Relaxed structures: Fm-3m ThP(100) on Fm-3m CoSi2(110)

6 cells of ThP(100) on 5 of CoSi2(110), with [01-3] along [1-11]; the film is strained by +1.4% and −4.4% in the plane and +0.5% along its normal. The learned potential PET-MAD placed the film on the substrate, for up to three pairs of terminations. DFT then relaxed up to 6 Å on each side of the interface, with the rest of the substrate held and the rest of the film rigid, and the same atoms of each slab alone.

The interface (35 Co, 24 P, 70 Si and 24 Th atoms), relaxed in r2SCAN+rVV10:
153
Lattice="-7.5065 5.3079 0 -3.7533 -10.6159 0 0 0 35.84" pbc="T T F"
Si -9.386 -6.584 6.718
Si -5.633 -6.584 6.718
Co -7.511 -5.305 6.655
Co -3.758 -5.305 6.655
Si -9.386 -4.029 6.724
Si -5.633 -4.029 6.724
Si -1.879 -4.029 6.724
Si -9.386 -1.276 6.718
Si -5.633 -1.276 6.718
Si -1.88 -1.276 6.718
Co -7.511 0.003 6.655
Co -3.758 0.003 6.655
Co -0.004 0.003 6.655
Si -5.633 1.279 6.724
Si -1.879 1.279 6.724
Si -3.753 -9.294 8.498
Co -5.631 -7.959 8.524
Si -7.507 -6.623 8.498
Si -3.753 -6.623 8.498
Si -7.506 -3.986 8.498
Si -3.753 -3.986 8.498
Co -9.384 -2.651 8.524
Co -5.631 -2.651 8.524
Co -1.877 -2.651 8.524
Si -7.507 -1.315 8.498
Si -3.753 -1.315 8.498
Si -7.506 1.322 8.498
Si -3.753 1.322 8.498
Co -5.631 2.656 8.524
Si -7.507 3.993 8.498
Si -9.383 -6.629 10.4
Si -5.63 -6.629 10.4
Co -7.508 -5.307 10.365
Co -3.755 -5.307 10.365
Si -9.384 -3.981 10.398
Si -5.63 -3.981 10.398
Si -1.877 -3.981 10.398
Si -9.383 -1.321 10.4
Si -5.63 -1.321 10.4
Si -1.877 -1.321 10.4
Co -7.508 0.001 10.365
Co -3.755 0.001 10.365
Co -0.002 0.001 10.365
Si -5.63 1.327 10.398
Si -1.877 1.327 10.398
Si -3.753 -9.289 12.249
Co -5.63 -7.962 12.249
Si -7.507 -6.635 12.249
Si -3.753 -6.635 12.249
Si -7.507 -3.981 12.249
Si -3.753 -3.981 12.249
Co -9.383 -2.654 12.249
Co -5.63 -2.654 12.249
Co -1.877 -2.654 12.249
Si -7.507 -1.327 12.249
Si -3.753 -1.327 12.249
Si -7.507 1.327 12.249
Si -3.753 1.327 12.249
Co -5.63 2.654 12.249
Si -7.507 3.981 12.249
Si -5.63 -9.285 14.126
Si -5.627 -6.663 14.134
Co -3.753 -5.309 14.101
Si -9.377 -4.015 14.083
Si -5.636 -3.983 14.099
Si -1.878 -3.955 14.133
Si -9.376 -1.327 14.1
Si -5.634 -1.294 14.083
Si -1.875 -1.333 14.127
Si -5.632 1.343 14.14
Si -5.626 3.964 14.142
Co -7.491 -5.327 14.159
Co -7.521 0.018 14.159
Co -3.749 0.02 14.166
Co -7.509 5.287 14.165
Si -3.741 -6.689 15.899
Si -3.763 -3.931 15.899
Co -9.381 -2.703 15.914
Co -5.629 -2.608 15.913
Si -3.761 -9.357 16.048
Co -5.625 -8.009 16.042
Si -7.457 -4.007 16.041
Co -1.88 -2.612 16.041
Si -7.552 -1.304 16.04
Si -3.744 -1.263 16.047
Co -5.628 2.653 16.031
Si -7.496 -6.599 16.056
Si -7.513 1.288 16.056
Si -3.763 1.287 16.097
Si -7.495 4.017 16.096
Co -3.751 -5.311 17.686
Si -9.381 -4 17.69
Si -5.629 -1.313 17.691
Si -5.61 -6.579 17.809
Si -1.894 -4.042 17.807
Si -5.533 -3.865 17.84
Si -9.476 -1.45 17.843
Si -5.614 -9.242 17.89
Si -1.891 -1.378 17.887
Si -5.686 1.368 17.909
Si -5.569 3.936 17.91
Co -7.471 -5.23 18.115
Co -7.539 -0.082 18.115
Co -3.814 0.063 18.159
Co -7.442 5.238 18.156
Th -3.75 -5.318 20.238
Th -7.455 -7.232 20.283
P -6.693 -4.521 20.349
P -8.314 -0.808 20.345
Th -7.548 1.902 20.29
P -4.673 0.751 20.384
P -6.58 4.537 20.379
Th -9.396 -3.468 20.498
Th -5.61 -1.861 20.497
Th -1.873 -0.009 20.494
P -4.654 -7.947 20.66
P -2.843 -2.689 20.659
P -7.517 -7.107 23.3
P -3.749 -5.32 23.317
P -7.488 1.774 23.302
Th -6.571 -4.459 23.363
P -9.36 -3.535 23.414
P -5.645 -1.798 23.413
Th -8.435 -0.873 23.362
P -1.872 -0.012 23.419
Th -4.698 0.851 23.384
Th -6.553 4.433 23.383
Th -4.689 -7.961 23.462
Th -2.81 -2.679 23.462
P -4.688 -7.975 26.34
Th -7.501 -7.091 26.329
Th -3.748 -5.321 26.329
P -6.565 -4.436 26.34
Th -9.378 -3.552 26.329
P -2.812 -2.667 26.34
Th -5.625 -1.783 26.329
P -8.442 -0.897 26.34
Th -1.871 -0.013 26.329
P -4.688 0.872 26.34
Th -7.501 1.756 26.329
P -6.565 4.41 26.34
Th -4.685 -7.979 29.137
Th -6.561 -4.441 29.137
Th -2.808 -2.671 29.137
Th -8.438 -0.902 29.137
Th -4.685 0.867 29.137
Th -6.561 4.406 29.137
P -7.499 -7.093 29.345
P -3.746 -5.324 29.345
P -9.376 -3.554 29.345
P -5.623 -1.785 29.345
P -1.869 -0.016 29.345
P -7.499 1.754 29.345

The strained slab of Fm-3m ThP(100) alone (24 P and 24 Th atoms), relaxed in r2SCAN+rVV10:
48
Lattice="-7.5065 5.3079 0 -3.7533 -10.6159 0 0 0 22.4" pbc="T T F"
P -4.684 -7.988 6.695
P -6.561 -4.449 6.695
P -2.807 -2.68 6.695
P -8.437 -0.911 6.695
P -4.684 0.858 6.695
P -6.56 4.397 6.695
Th -7.499 -7.103 6.912
Th -3.746 -5.334 6.912
Th -9.376 -3.564 6.911
Th -5.623 -1.795 6.911
Th -1.869 -0.026 6.911
Th -7.499 1.744 6.911
Th -4.686 -7.986 9.727
P -7.501 -7.101 9.736
P -3.748 -5.332 9.736
Th -6.562 -4.448 9.727
P -9.378 -3.563 9.735
Th -2.809 -2.678 9.727
P -5.624 -1.793 9.735
Th -8.439 -0.909 9.727
P -1.871 -0.024 9.736
Th -4.686 0.86 9.727
P -7.501 1.745 9.736
Th -6.562 4.399 9.727
P -4.688 -7.985 12.664
Th -7.5 -7.101 12.653
Th -3.747 -5.331 12.653
P -6.564 -4.446 12.664
Th -9.377 -3.562 12.653
P -2.811 -2.677 12.664
Th -5.624 -1.793 12.653
P -8.441 -0.907 12.664
Th -1.871 -0.023 12.653
P -4.688 0.862 12.664
Th -7.5 1.746 12.653
P -6.564 4.401 12.664
Th -4.684 -7.989 15.46
Th -6.561 -4.45 15.46
Th -2.807 -2.681 15.46
Th -8.437 -0.912 15.46
Th -4.684 0.857 15.46
Th -6.561 4.396 15.46
P -7.498 -7.103 15.668
P -3.745 -5.333 15.668
P -9.375 -3.564 15.668
P -5.622 -1.795 15.668
P -1.869 -0.025 15.668
P -7.498 1.744 15.668
